Relaxed structures from a DFT study of a regular Hf-O bond near the interface of amorphous HfO2 on amorphous In2O3

They can include metastable forms and reference structures, such as a clean host or a free molecule. Learned potentials proposed many of the starting structures, and made any amorphous part.

A reaction's end (H2Hf40In52O158), relaxed in r2SCAN:
252
Lattice="11 0 0 0 11 0 0 0 26.2338" pbc="T T T"
O 5.988 9.485 0.111
O 9.654 7.247 0.205
Hf 7.716 8.179 0.162
O 0.059 4.661 0.321
Hf 5.606 5.514 0.314
O 1.006 0.877 0.512
In 1.891 5.752 0.491
O 3.948 6.514 0.558
O 7.752 0.845 0.781
In 9.837 0.288 0.919
O 2.728 3.691 0.98
O 2.877 9.626 1.141
In 5.735 0.333 1.368
In 0.735 3.023 1.454
O 3.776 1.269 1.569
O 6.481 7.222 1.583
In 4.48 8.31 1.591
O 8.717 9.317 1.63
O 9.829 2.154 1.977
O 1.528 7.213 2.023
In 10.668 8.162 1.954
In 7.83 3.067 2.098
O 5.675 4.566 2.068
In 2.104 0.177 2.424
O 6.106 1.963 2.65
In 4.208 3.079 2.676
O 8.268 5.004 2.796
O 0.175 10.126 2.769
O 0.944 4.739 2.908
O 5.467 9.892 2.942
O 1.283 1.951 3.27
In 7.467 9.286 3.31
In 6.421 6.019 3.481
O 4.333 7.337 3.502
In 10.099 5.344 3.674
In 2.346 6.417 3.766
O 10.204 7.501 3.89
In 10.163 1.659 4.031
O 3.506 4.506 4.121
O 8.156 2.358 4.196
O 7.256 7.645 4.437
O 2.583 10.565 4.451
O 4.314 2.02 4.648
In 1.62 3.587 4.637
In 6.315 1.105 4.656
O 7.872 10.658 4.803
O 10.488 3.534 4.948
In 4.153 9.024 4.855
In 0.665 9.542 4.883
O 2.187 8.064 5.201
O 6.349 5.054 5.437
O 1.34 5.588 5.547
O 10.649 0.472 5.625
O 9.155 5.53 5.653
In 8.938 7.552 5.717
In 8.155 3.701 5.81
In 4.719 3.734 5.855
In 3.152 0.841 6.132
O 5.044 10.656 6.081
O 6.585 2.434 6.357
O 1.802 2.538 6.417
O 10.318 8.962 6.468
In 8.913 10.594 6.637
O 4.53 7.915 6.672
In 10.784 4.897 6.882
In 2.588 6.759 6.96
In 5.934 6.35 7.215
O 7.492 7.939 7.174
O 4.107 5.196 7.257
In 0.293 1.605 7.527
O 4.128 2.315 7.505
O 9.596 3.159 7.517
O 1.834 10.926 7.644
In 5.66 9.353 7.874
In 5.931 1.405 8.023
O 1.487 5.023 8.141
O 7.345 10.786 8.08
O 9.934 6.367 8.197
O 10.053 0.152 8.381
O 1.608 7.74 8.497
In 0.377 9.392 8.524
In 2.916 3.639 8.577
O 7.256 5.131 8.61
In 8.205 7.217 9.067
O 5.915 7.654 9.121
O 4.657 10.929 9.063
O 1.442 2.189 9.371
In 8.792 3.654 9.437
In 2.632 0.387 9.64
In 0.543 6.207 9.558
O 9.591 8.841 9.659
O 6.54 2.355 9.761
In 8.594 10.825 9.99
O 4.022 4.285 10.162
In 6.028 4.442 10.211
O 10.492 4.519 10.263
O 1.33 9.982 10.448
O 9.34 1.861 10.642
O 6.646 10.008 10.893
In 5.513 0.811 10.98
In 0.354 2.829 11.135
O 7.939 7.33 11.176
In 5.668 8.007 11.175
O 7.839 4.27 11.345
O 3.575 7.419 11.256
O 3.535 1.195 11.387
O 0.551 7.06 11.441
O 5.756 5.906 11.741
In 9.749 8.248 11.761
In 2.013 8.602 11.847
O 1.835 4.366 11.854
In 3.681 5.422 11.972
O 9.056 10.267 12.029
In 8.279 2.574 12.458
O 6.746 1.169 12.564
In 7.686 5.897 12.733
O 0.916 1.533 12.804
In 0.241 5.438 12.887
In 2.949 2.402 13.045
O 10.227 3.634 12.96
O 4.533 3.701 13.133
O 5.849 8.634 13.219
In 7.217 10.22 13.197
O 0.22 9.019 13.262
In 10.476 10.964 13.342
O 9.542 6.783 13.378
O 3.141 9.081 13.543
O 9.24 1.52 14.051
O 7.229 3.481 14.21
O 3.988 6.085 14.177
O 1.608 3.849 14.398
O 3.626 1.078 14.603
O 6.75 6.018 14.584
Hf 0.105 2.61 14.653
O 0.814 6.405 14.691
Hf 4.53 8.093 14.719
O 8.755 9.272 14.66
Hf 5.431 4.317 14.806
In 2.256 10.464 14.78
Hf 10.473 7.987 15.075
O 6.883 0.329 15.158
O 0.482 0.504 15.188
Hf 2.446 5.493 15.523
Hf 7.935 2.189 15.635
O 9.678 3.606 15.699
O 1.219 8.818 15.685
O 6.181 8.414 15.87
O 3.636 3.862 15.973
O 3.861 9.761 16.063
Hf 4.922 0.629 16.153
O 5.906 2.591 16.278
O 9.267 6.521 16.274
Hf 7.17 6.822 16.433
O 3.364 7.172 16.357
Hf 8.083 10.054 16.453
O 9.125 0.81 16.615
O 0.88 2.407 16.672
O 5.721 5.364 16.721
O 10.077 9.391 16.876
Hf 9.41 4.726 17.31
Hf 2.286 8.534 17.347
Hf 0.078 0.707 17.399
O 1.747 5.037 17.377
O 8.043 3.218 17.51
O 6.244 10.708 17.471
O 3.67 1.151 17.633
Hf 2.587 3.097 17.63
O 7.875 8.362 17.758
O 1.554 10.409 17.87
Hf 6.242 3.971 17.996
O 0.695 7.475 18.12
O 7.669 5.606 18.241
O 4.414 3.397 18.581
Hf 9.927 8.592 18.743
O 10.626 4.448 18.824
O 8.495 10.37 18.814
O 1.514 1.636 19.003
O 10.095 1.548 19.05
Hf 6.586 9.673 19.092
O 3.16 9.008 19.221
Hf 1.253 5.795 19.339
O 5.872 7.821 19.344
Hf 2.934 0.145 19.354
O 2.136 3.859 19.646
O 3.225 6.159 19.585
O 9.13 7.132 19.866
O 4.971 10.721 19.902
Hf 0.264 2.903 20.135
O 6.163 4.446 20.084
Hf 7.189 6.384 20.175
O 10.555 9.846 20.179
Hf 8.957 0.584 20.4
Hf 4.096 3.682 20.526
Hf 4.085 7.613 20.458
O 7.219 1.779 20.565
O 0.589 7.327 20.647
O 3.659 1.702 20.838
O 7.205 10.243 21.033
O 0.322 4.867 21.231
O 9.545 2.518 21.322
O 8.449 5.117 21.275
O 1.934 10.763 21.251
Hf 5.646 0.771 21.504
O 5.54 6.612 21.499
Hf 0.911 9.048 21.643
Hf 7.466 3.473 21.794
Hf 9.944 6.491 21.779
O 7.854 7.585 21.931
O 1.054 2.402 22.028
O 3.206 4.705 22.023
O 2.868 8.004 21.999
O 5.399 2.847 22.137
O 9.42 0.099 22.343
O 10.079 8.495 22.57
O 4.3 10.939 22.727
Hf 2.539 1.03 22.81
Hf 8.078 9.533 22.817
Hf 1.34 4.413 23.043
O 6.52 4.746 23.204
Hf 10.13 1.861 23.255
O 0.69 6.456 23.256
Hf 6.589 6.77 23.351
O 6.844 0.271 23.513
O 8.204 2.709 23.502
O 6.183 8.793 23.536
Hf 4.513 4.369 23.617
O 1.27 9.115 23.68
O 3.03 2.784 23.817
O 9.221 6.258 23.834
Hf 2.722 7.289 23.924
O 10.73 3.675 23.998
O 4.647 6.395 23.975
O 0.819 0.841 24.053
O 2.52 5.245 24.533
Hf 5.13 10.27 24.505
Hf 10.531 7.823 24.57
O 8.58 8.908 24.688
O 3.647 8.847 24.846
O 3.142 0.331 24.866
H 0.87 1.046 25.03
O 9.404 1.036 25.049
H 10.429 10.373 25.096
Hf 7.49 1.718 25.153
In 9.395 4.783 25.344
O 6.998 6.512 25.408
O 4.988 3.89 25.517
O 5.508 1.125 25.561
O 1.389 7.594 25.578
Hf 1.967 9.858 25.601
O 10.793 9.734 25.748
In 3.559 2.22 25.876
O 7.871 3.562 26.156

A reaction's end (H2Hf40In52O158), relaxed in r2SCAN:
252
Lattice="11 0 0 0 11 0 0 0 26.2338" pbc="T T T"
O 10.888 9.467 0.098
O 9.54 7.099 0.231
Hf 7.723 8.092 0.247
Hf 5.609 5.418 0.34
O 5.862 9.441 0.259
O 0.037 4.572 0.391
In 1.836 5.71 0.521
O 3.924 6.407 0.54
In 9.879 0.277 0.633
O 1.087 0.802 0.597
O 7.753 0.866 0.744
O 2.744 3.665 0.997
O 2.834 9.625 1.171
In 5.745 0.313 1.393
In 0.787 2.93 1.45
In 4.378 8.243 1.431
O 3.789 1.242 1.605
O 6.494 7.136 1.653
O 8.666 9.287 1.691
O 9.921 2.01 1.907
In 10.727 8.305 1.934
In 7.927 2.863 2.059
O 5.603 4.557 2.127
O 1.507 7.202 2.072
In 2.137 0.133 2.478
O 6.109 1.979 2.648
In 4.191 3.037 2.708
O 1.008 4.717 2.919
O 8.262 4.717 3.045
O 0.209 10.173 3.096
O 5.629 10.126 3.23
O 1.385 1.935 3.312
O 4.275 7.452 3.413
In 7.501 9.159 3.362
In 6.488 5.913 3.476
In 10.159 5.315 3.647
In 2.365 6.406 3.782
O 10.045 7.436 3.771
In 10.295 1.409 3.927
O 8.254 1.976 4.097
O 3.504 4.485 4.182
O 7.172 7.548 4.519
O 2.69 10.535 4.519
In 6.341 0.924 4.578
O 4.351 1.972 4.66
In 1.577 3.584 4.687
O 10.432 3.393 4.791
In 4.24 9.016 4.855
O 7.899 10.417 4.954
In 0.801 9.568 5.06
O 2.244 8.017 5.273
O 6.417 4.981 5.43
In 8.301 3.553 5.527
O 1.265 5.569 5.571
O 10.716 0.451 5.707
O 9.227 5.465 5.692
In 8.965 7.495 5.679
In 4.799 3.688 5.826
In 3.209 0.843 6.151
O 6.693 2.357 6.23
O 5.103 10.658 6.171
O 1.842 2.533 6.46
O 10.37 8.876 6.487
O 4.617 7.887 6.646
In 8.995 10.532 6.679
In 10.756 4.917 7.036
In 2.62 6.708 6.991
O 4.175 5.172 7.239
In 6.018 6.314 7.157
O 7.58 7.874 7.201
O 9.626 3.078 7.431
In 0.326 1.568 7.541
O 4.216 2.312 7.477
O 1.882 10.867 7.612
In 6.006 1.341 7.891
In 5.723 9.304 7.887
O 1.571 5.006 8.138
O 7.405 10.741 8.088
O 10.086 6.462 8.301
O 10.123 0.087 8.409
In 2.966 3.589 8.545
O 7.281 5.126 8.593
O 1.703 7.682 8.577
In 0.374 9.254 8.589
O 4.703 10.925 9.019
In 8.271 7.147 9.097
O 5.936 7.615 9.119
In 8.689 3.47 9.338
O 1.504 2.144 9.365
In 2.659 0.323 9.606
O 6.624 2.36 9.616
In 0.709 6.057 9.716
O 9.561 8.845 9.698
O 10.451 4.346 9.951
In 8.62 10.789 10.001
O 4.04 4.175 10.186
In 6.031 4.468 10.18
O 1.342 9.967 10.446
O 9.328 1.792 10.632
O 6.678 9.987 10.848
In 5.576 0.791 10.876
In 0.349 2.879 11.082
O 7.919 7.289 11.189
In 5.68 7.988 11.173
O 3.598 1.113 11.34
O 7.836 4.255 11.288
O 3.567 7.426 11.258
O 0.458 7.149 11.448
O 1.663 4.73 11.52
O 5.733 5.881 11.737
In 9.685 8.263 11.815
In 1.993 8.596 11.874
In 3.65 5.414 11.956
O 9.035 10.284 12.063
In 8.277 2.582 12.421
O 6.726 1.188 12.509
O 0.963 1.601 12.737
In 7.674 5.843 12.748
O 10.226 3.685 12.857
In 0.226 5.511 12.949
In 3.041 2.24 13.025
O 4.445 3.707 13.114
O 5.831 8.674 13.191
In 7.196 10.253 13.226
In 10.492 0.003 13.324
O 0.206 9.053 13.287
O 9.5 6.791 13.409
O 3.123 9.094 13.552
O 9.27 1.581 14.011
O 7.208 3.527 14.15
O 1.587 3.965 14.221
O 3.98 6.101 14.157
O 3.653 1.034 14.596
Hf 0.121 2.675 14.6
O 6.712 6.054 14.577
O 0.787 6.468 14.732
Hf 4.525 8.112 14.715
O 8.744 9.311 14.677
Hf 5.393 4.351 14.796
In 2.248 10.457 14.824
O 6.897 0.38 15.141
O 0.502 0.569 15.131
Hf 10.446 8.051 15.125
Hf 2.429 5.534 15.517
Hf 7.936 2.241 15.6
O 9.684 3.673 15.635
O 1.201 8.858 15.713
O 6.169 8.457 15.846
O 3.59 3.883 15.92
O 3.863 9.782 16.081
Hf 4.929 0.652 16.186
O 5.9 2.638 16.239
O 9.238 6.57 16.262
O 3.345 7.209 16.328
Hf 7.151 6.87 16.44
Hf 8.088 10.108 16.477
O 9.134 0.872 16.585
O 0.889 2.474 16.597
O 5.698 5.392 16.701
O 10.061 9.43 16.899
Hf 9.399 4.774 17.276
Hf 0.085 0.786 17.393
O 1.739 5.087 17.362
Hf 2.28 8.556 17.374
O 8.039 3.267 17.456
O 6.253 10.755 17.473
O 3.666 1.206 17.617
Hf 2.571 3.15 17.636
O 7.849 8.406 17.747
O 1.535 10.451 17.855
Hf 6.242 4.021 17.992
O 0.667 7.517 18.115
O 7.655 5.648 18.235
O 4.399 3.482 18.542
O 10.609 4.491 18.781
Hf 9.929 8.652 18.801
O 8.482 10.408 18.819
O 1.494 1.7 18.946
O 10.08 1.591 19.03
Hf 6.573 9.698 19.107
O 3.162 9.062 19.198
O 5.843 7.859 19.347
Hf 2.92 0.18 19.357
Hf 1.216 5.857 19.354
O 2.127 3.919 19.625
O 3.165 6.275 19.572
O 9.068 7.221 19.892
O 4.955 10.739 19.894
Hf 0.239 2.963 20.119
O 6.141 4.488 20.072
Hf 7.154 6.426 20.207
O 10.525 9.925 20.229
Hf 8.93 0.638 20.411
Hf 4.088 3.706 20.512
Hf 4.047 7.687 20.494
O 7.191 1.817 20.575
O 0.53 7.435 20.631
O 3.678 1.733 20.755
O 7.165 10.26 21.048
O 0.293 4.945 21.177
O 1.944 10.777 21.203
O 9.564 2.542 21.32
O 8.434 5.157 21.277
Hf 5.599 0.804 21.507
O 5.495 6.667 21.495
Hf 0.876 9.107 21.702
Hf 7.442 3.514 21.809
Hf 9.908 6.552 21.822
O 1.088 2.518 21.979
O 3.192 4.734 21.989
O 7.806 7.61 21.979
O 2.813 8.08 22.028
O 5.365 2.877 22.135
O 9.292 0.173 22.349
O 10.03 8.54 22.6
O 4.266 10.979 22.745
Hf 2.452 1.082 22.823
Hf 8.018 9.581 22.853
Hf 1.313 4.475 23.014
O 6.464 4.803 23.18
O 0.669 6.5 23.206
Hf 10.203 1.865 23.264
Hf 6.504 6.824 23.385
O 8.168 2.767 23.493
O 6.098 8.848 23.54
O 6.811 0.305 23.561
Hf 4.452 4.4 23.609
O 0.785 0.686 23.785
O 3.003 2.818 23.826
O 1.221 9.072 23.798
O 9.235 6.305 23.872
O 4.572 6.435 23.949
O 10.72 3.725 23.98
Hf 2.653 7.322 23.979
H 10.529 10.258 24.08
O 2.496 5.245 24.516
H 9.922 10.14 24.481
Hf 5.04 10.301 24.528
Hf 10.482 7.912 24.65
O 8.443 8.875 24.764
O 3.113 0.383 24.885
O 3.57 8.88 24.943
O 9.381 1.238 25.058
Hf 7.43 1.798 25.117
In 9.408 4.83 25.378
O 6.887 6.52 25.423
O 4.998 3.848 25.491
O 5.486 1.116 25.602
O 1.312 7.44 25.596
Hf 1.84 9.996 25.641
In 3.54 2.209 25.879
O 7.824 3.644 26.206

A reaction's end (H2Hf40In52O158), relaxed in r2SCAN:
252
Lattice="11 0 0 0 11 0 0 0 26.2338" pbc="T T T"
O 5.989 9.486 0.108
O 9.652 7.258 0.209
Hf 7.721 8.178 0.17
O 0.05 4.655 0.333
Hf 5.594 5.52 0.315
In 1.877 5.759 0.491
O 1.03 0.752 0.622
O 3.939 6.522 0.561
O 7.771 0.825 0.769
In 9.86 0.289 0.94
O 2.716 3.687 0.976
O 2.902 9.633 1.174
In 5.739 0.335 1.363
In 0.744 3.018 1.472
O 3.781 1.274 1.574
O 6.482 7.224 1.586
In 4.494 8.311 1.596
O 8.727 9.32 1.639
O 9.84 2.156 1.984
O 1.523 7.21 2.027
In 10.664 8.16 1.977
In 7.838 3.068 2.092
O 5.671 4.57 2.067
In 2.115 0.175 2.475
O 6.121 1.961 2.643
In 4.216 3.077 2.676
O 8.266 5.002 2.794
O 0.183 10.093 2.846
O 0.947 4.734 2.916
O 5.478 9.9 2.947
O 1.285 1.955 3.298
In 7.475 9.291 3.317
In 6.423 6.018 3.484
O 4.338 7.337 3.505
In 10.096 5.328 3.678
In 2.35 6.417 3.768
O 10.187 7.469 3.892
In 10.167 1.654 4.045
O 3.512 4.504 4.121
O 8.164 2.362 4.196
O 7.243 7.652 4.442
O 2.603 10.567 4.485
In 6.326 1.106 4.656
O 4.328 2.019 4.65
In 1.627 3.59 4.652
O 7.89 10.663 4.807
In 4.169 9.021 4.863
In 0.683 9.547 4.921
O 10.492 3.533 4.962
O 2.197 8.061 5.206
O 6.356 5.054 5.439
O 10.655 0.479 5.649
O 1.347 5.59 5.552
O 9.155 5.528 5.664
In 8.936 7.55 5.71
In 8.163 3.699 5.82
In 4.729 3.734 5.856
O 5.062 10.656 6.089
In 3.17 0.845 6.15
O 6.596 2.431 6.361
O 1.815 2.544 6.434
O 10.319 8.954 6.477
In 8.919 10.589 6.648
O 4.538 7.914 6.679
In 10.79 4.901 6.884
In 2.597 6.758 6.963
In 5.941 6.35 7.217
O 7.5 7.94 7.176
O 4.113 5.196 7.257
In 0.298 1.608 7.535
O 4.144 2.318 7.51
O 9.607 3.163 7.53
O 1.841 10.925 7.649
In 5.666 9.354 7.878
In 5.944 1.405 8.029
O 1.492 5.025 8.145
O 7.354 10.785 8.09
O 9.934 6.351 8.216
O 10.061 0.152 8.39
O 1.611 7.741 8.496
In 0.383 9.394 8.532
In 2.92 3.638 8.575
O 7.26 5.131 8.612
In 8.209 7.221 9.07
O 5.923 7.655 9.122
O 4.661 10.93 9.065
O 1.447 2.188 9.375
In 8.812 3.679 9.445
In 2.638 0.386 9.645
In 0.553 6.21 9.562
O 9.597 8.841 9.661
O 6.538 2.352 9.772
In 8.6 10.832 9.994
O 4.025 4.291 10.158
In 6.032 4.437 10.212
O 10.51 4.528 10.292
O 1.336 9.982 10.452
O 9.346 1.87 10.641
O 6.648 10.009 10.896
In 5.513 0.812 10.985
In 0.36 2.819 11.14
O 7.943 7.334 11.178
In 5.671 8.007 11.175
O 7.847 4.274 11.345
O 3.579 7.419 11.254
O 3.536 1.197 11.39
O 0.561 7.06 11.445
O 5.761 5.906 11.738
In 9.755 8.249 11.76
In 2.019 8.603 11.85
O 1.85 4.348 11.867
In 3.688 5.423 11.969
O 9.062 10.27 12.026
In 8.284 2.575 12.457
O 6.752 1.17 12.565
In 7.689 5.9 12.732
O 0.918 1.527 12.81
In 0.243 5.433 12.878
In 2.948 2.413 13.041
O 10.231 3.631 12.965
O 4.543 3.701 13.13
O 5.854 8.632 13.217
In 7.22 10.219 13.191
O 0.223 9.018 13.26
O 9.546 6.782 13.376
In 10.474 10.96 13.354
O 3.147 9.086 13.541
O 9.242 1.52 14.053
O 7.236 3.484 14.209
O 3.99 6.087 14.171
O 1.611 3.846 14.404
O 3.631 1.081 14.592
O 6.751 6.02 14.582
Hf 0.106 2.609 14.654
O 0.817 6.402 14.685
Hf 4.535 8.095 14.715
O 8.761 9.276 14.652
Hf 5.437 4.317 14.802
In 2.259 10.47 14.777
Hf 10.477 7.983 15.069
O 6.888 0.33 15.152
O 0.485 0.505 15.194
Hf 2.451 5.493 15.516
Hf 7.938 2.189 15.634
O 9.677 3.606 15.699
O 1.222 8.817 15.674
O 6.187 8.417 15.866
O 3.642 3.864 15.968
Hf 4.926 0.634 16.141
O 3.865 9.764 16.058
O 5.911 2.594 16.274
O 9.267 6.522 16.272
Hf 7.171 6.822 16.431
O 3.372 7.172 16.352
Hf 8.084 10.053 16.445
O 9.127 0.808 16.616
O 0.876 2.413 16.675
O 5.723 5.365 16.719
O 10.075 9.384 16.869
Hf 9.409 4.727 17.307
Hf 2.289 8.532 17.335
Hf 0.082 0.712 17.402
O 1.757 5.044 17.373
O 8.045 3.219 17.511
O 6.247 10.711 17.463
O 3.67 1.166 17.61
Hf 2.594 3.096 17.623
O 7.871 8.362 17.757
O 1.565 10.412 17.851
Hf 6.245 3.974 17.995
O 0.697 7.474 18.11
O 7.671 5.609 18.242
O 4.416 3.402 18.579
Hf 9.924 8.589 18.733
O 10.629 4.456 18.82
O 8.495 10.364 18.817
O 1.513 1.633 18.999
O 10.092 1.559 19.047
Hf 6.581 9.67 19.081
O 3.165 8.992 19.21
Hf 2.936 0.139 19.331
Hf 1.259 5.795 19.327
O 5.865 7.823 19.354
O 2.135 3.862 19.637
O 3.237 6.141 19.608
O 9.127 7.138 19.87
O 4.968 10.738 19.879
Hf 0.266 2.914 20.127
O 6.158 4.459 20.081
Hf 7.185 6.387 20.178
O 10.578 9.848 20.154
Hf 8.938 0.602 20.389
Hf 4.096 3.717 20.519
Hf 4.081 7.612 20.473
O 7.219 1.802 20.563
O 0.595 7.328 20.631
O 3.662 1.72 20.825
O 7.179 10.252 21.021
O 0.315 4.885 21.228
O 1.98 10.74 21.2
O 9.56 2.519 21.327
O 8.444 5.12 21.281
Hf 5.643 0.781 21.48
O 5.532 6.608 21.506
Hf 0.913 9.045 21.598
Hf 7.459 3.484 21.815
Hf 9.941 6.499 21.778
O 7.841 7.588 21.933
O 1.087 2.463 22.012
O 3.202 4.72 22.028
O 2.862 8.018 22.016
O 5.389 2.86 22.135
O 9.366 0.106 22.317
O 10.075 8.506 22.55
Hf 2.573 1.075 22.737
O 4.312 10.956 22.718
Hf 8.058 9.541 22.808
Hf 1.343 4.436 23.04
Hf 10.154 1.854 23.239
O 6.511 4.755 23.217
O 0.69 6.482 23.256
Hf 6.578 6.784 23.36
O 6.849 0.268 23.523
O 8.212 2.705 23.503
O 6.151 8.803 23.522
Hf 4.5 4.383 23.626
O 0.771 0.583 23.68
O 1.221 9.152 23.68
H 0.695 10.588 23.659
O 3.003 2.806 23.822
O 9.228 6.247 23.833
O 10.757 3.646 24.01
O 4.636 6.412 23.987
Hf 2.717 7.322 23.953
O 2.511 5.271 24.543
Hf 5.109 10.276 24.506
Hf 10.519 7.83 24.572
O 8.555 8.889 24.672
O 3.096 0.363 24.845
O 3.615 8.889 24.869
O 9.438 1.009 25.025
Hf 7.508 1.684 25.143
H 10.335 10.423 25.141
In 9.4 4.759 25.334
O 6.99 6.517 25.411
O 4.971 3.899 25.522
O 5.505 1.127 25.558
O 1.371 7.627 25.587
O 10.761 9.748 25.725
Hf 1.938 9.937 25.688
In 3.54 2.217 25.872
O 7.883 3.536 26.15

A reaction's end (H2Hf40In52O158), relaxed in r2SCAN:
252
Lattice="11 0 0 0 11 0 0 0 26.2338" pbc="T T T"
O 10.869 9.445 0.006
O 9.518 7.109 0.222
Hf 7.72 8.156 0.189
O 5.878 9.471 0.248
Hf 5.617 5.445 0.33
O 0.03 4.6 0.404
In 1.849 5.717 0.528
O 3.936 6.431 0.539
In 9.863 0.236 0.606
O 1.064 0.673 0.656
O 7.751 0.882 0.745
O 2.746 3.672 1.024
O 2.862 9.601 1.177
In 5.741 0.332 1.392
In 0.782 2.963 1.505
In 4.42 8.254 1.46
O 3.783 1.248 1.598
O 6.523 7.198 1.661
O 8.682 9.314 1.664
O 9.936 1.996 1.883
In 10.714 8.301 1.915
In 7.94 2.848 2.047
O 5.595 4.587 2.116
O 1.485 7.192 2.086
In 2.145 0.108 2.485
O 6.104 1.999 2.646
In 4.19 3.046 2.709
O 1.003 4.71 2.936
O 8.252 4.694 3.063
O 0.209 10.14 3.106
O 5.635 10.112 3.205
O 1.391 1.92 3.324
In 7.506 9.128 3.333
O 4.282 7.431 3.428
In 6.485 5.917 3.474
In 10.151 5.315 3.652
O 9.994 7.431 3.746
In 2.365 6.398 3.79
In 10.296 1.378 3.909
O 8.257 1.943 4.076
O 3.496 4.475 4.193
O 7.146 7.55 4.53
O 2.696 10.516 4.522
In 6.346 0.905 4.567
O 4.354 1.959 4.656
In 1.567 3.574 4.705
O 10.42 3.373 4.769
In 4.247 8.997 4.866
O 7.901 10.387 4.938
In 0.804 9.555 5.068
O 2.245 8.001 5.281
O 6.417 4.97 5.427
In 8.305 3.539 5.5
O 1.25 5.56 5.578
O 10.717 0.44 5.703
O 9.228 5.458 5.696
In 8.949 7.49 5.673
In 4.804 3.675 5.822
In 3.214 0.831 6.146
O 6.702 2.34 6.216
O 5.109 10.642 6.163
O 1.845 2.522 6.471
O 10.366 8.859 6.485
O 4.615 7.873 6.659
In 8.994 10.522 6.666
In 2.619 6.693 7
In 10.746 4.915 7.055
O 4.175 5.155 7.24
In 6.018 6.297 7.158
O 7.577 7.859 7.207
O 9.629 3.066 7.424
In 0.325 1.554 7.54
O 4.223 2.299 7.473
O 1.883 10.853 7.603
In 6.013 1.327 7.88
In 5.729 9.287 7.891
O 1.574 4.997 8.143
O 7.408 10.728 8.081
O 10.089 6.463 8.318
O 10.122 0.07 8.403
In 2.967 3.573 8.54
O 7.281 5.114 8.594
O 1.705 7.672 8.585
In 0.365 9.233 8.589
O 4.706 10.911 9.009
In 8.267 7.135 9.104
O 5.938 7.599 9.128
In 8.685 3.453 9.331
O 1.507 2.128 9.366
In 2.659 0.303 9.596
O 6.626 2.347 9.608
In 0.715 6.044 9.728
O 9.556 8.834 9.706
O 10.452 4.329 9.933
In 8.622 10.777 9.999
O 4.037 4.156 10.188
In 6.028 4.457 10.179
O 1.338 9.957 10.444
O 9.327 1.778 10.63
O 6.682 9.974 10.842
In 5.581 0.775 10.864
In 0.348 2.872 11.078
O 7.916 7.277 11.198
In 5.681 7.974 11.18
O 3.602 1.086 11.332
O 7.835 4.244 11.282
O 3.566 7.417 11.265
O 1.657 4.727 11.517
O 0.455 7.143 11.456
O 5.731 5.865 11.743
In 9.68 8.255 11.823
In 1.99 8.589 11.875
In 3.646 5.404 11.956
O 9.031 10.278 12.068
In 8.273 2.571 12.416
O 6.719 1.179 12.506
O 0.968 1.602 12.738
O 10.222 3.68 12.849
In 7.675 5.825 12.752
In 3.051 2.215 13.009
In 0.224 5.506 12.958
O 4.431 3.701 13.12
O 5.825 8.673 13.193
In 7.194 10.249 13.231
In 10.49 0.001 13.324
O 0.202 9.052 13.292
O 9.497 6.783 13.415
O 3.117 9.09 13.555
O 9.266 1.579 14.009
O 7.201 3.528 14.142
O 1.568 3.984 14.227
O 3.98 6.098 14.162
O 3.652 1.029 14.596
Hf 0.12 2.676 14.598
O 6.713 6.053 14.581
O 0.786 6.481 14.734
Hf 4.52 8.111 14.719
O 8.739 9.31 14.685
Hf 5.385 4.354 14.797
In 2.243 10.455 14.825
O 6.893 0.381 15.143
O 0.5 0.57 15.13
Hf 10.443 8.054 15.131
Hf 2.423 5.539 15.52
Hf 7.93 2.244 15.595
O 9.678 3.674 15.628
O 1.196 8.865 15.724
O 6.163 8.458 15.849
O 3.583 3.887 15.923
O 3.857 9.783 16.085
Hf 4.925 0.652 16.189
O 5.894 2.642 16.235
O 9.237 6.573 16.265
O 3.339 7.213 16.33
Hf 7.149 6.873 16.44
Hf 8.083 10.113 16.484
O 9.13 0.878 16.582
O 0.885 2.475 16.596
O 5.692 5.395 16.702
O 10.059 9.442 16.908
Hf 9.396 4.774 17.271
Hf 0.08 0.786 17.392
O 1.727 5.093 17.363
Hf 2.279 8.56 17.382
O 8.033 3.271 17.451
O 6.247 10.756 17.477
O 3.661 1.209 17.617
Hf 2.563 3.158 17.638
O 7.847 8.408 17.751
O 1.526 10.451 17.871
Hf 6.237 4.023 17.991
O 0.658 7.527 18.123
O 7.652 5.65 18.232
O 4.394 3.482 18.544
O 10.602 4.487 18.777
Hf 9.926 8.662 18.809
O 8.476 10.417 18.815
O 1.494 1.708 18.947
O 10.08 1.588 19.03
Hf 6.57 9.706 19.117
O 3.175 9.075 19.194
Hf 2.924 0.189 19.362
Hf 1.2 5.87 19.358
O 5.837 7.865 19.35
O 2.123 3.931 19.627
O 3.143 6.303 19.562
O 9.065 7.222 19.889
O 4.96 10.745 19.908
Hf 0.237 2.963 20.115
O 6.137 4.497 20.068
Hf 7.15 6.431 20.194
O 10.499 9.94 20.248
Hf 8.934 0.631 20.418
Hf 4.084 3.698 20.513
Hf 4.034 7.699 20.495
O 7.192 1.819 20.575
O 0.512 7.464 20.646
O 3.671 1.732 20.766
O 7.177 10.264 21.056
O 0.283 4.964 21.162
O 1.938 10.781 21.197
O 9.566 2.533 21.315
O 8.424 5.171 21.286
Hf 5.612 0.803 21.527
O 5.493 6.677 21.495
Hf 0.858 9.136 21.73
Hf 7.446 3.514 21.806
Hf 9.89 6.575 21.828
O 1.086 2.526 21.987
O 3.191 4.747 21.979
O 7.806 7.631 21.974
O 2.801 8.091 22.033
O 5.373 2.884 22.125
O 9.305 0.169 22.368
O 10.021 8.572 22.637
O 4.258 10.957 22.743
Hf 2.451 1.074 22.828
Hf 8.044 9.59 22.88
Hf 1.293 4.497 22.986
O 6.469 4.792 23.197
O 0.647 6.502 23.21
Hf 10.206 1.845 23.259
Hf 6.507 6.81 23.364
O 6.788 0.324 23.533
O 8.166 2.752 23.482
Hf 4.449 4.398 23.601
O 6.173 8.838 23.641
O 0.77 0.644 23.765
O 3.061 2.797 23.798
O 1.189 9.071 23.815
O 10.665 3.772 23.919
O 9.189 6.339 23.872
O 4.572 6.437 23.945
Hf 2.656 7.326 23.981
O 2.486 5.232 24.503
Hf 5.038 10.312 24.531
Hf 10.491 7.909 24.663
O 8.6 9.048 24.801
O 3.097 0.397 24.9
O 3.576 8.889 24.917
O 9.382 1.188 25.032
Hf 7.441 1.794 25.107
H 1.045 2.879 25.352
In 9.404 4.856 25.377
O 6.893 6.563 25.418
H 1.075 2.141 25.49
O 4.991 3.877 25.499
O 5.49 1.129 25.592
O 1.335 7.435 25.604
Hf 1.835 9.984 25.652
In 3.562 2.23 25.878
O 7.835 3.642 26.192
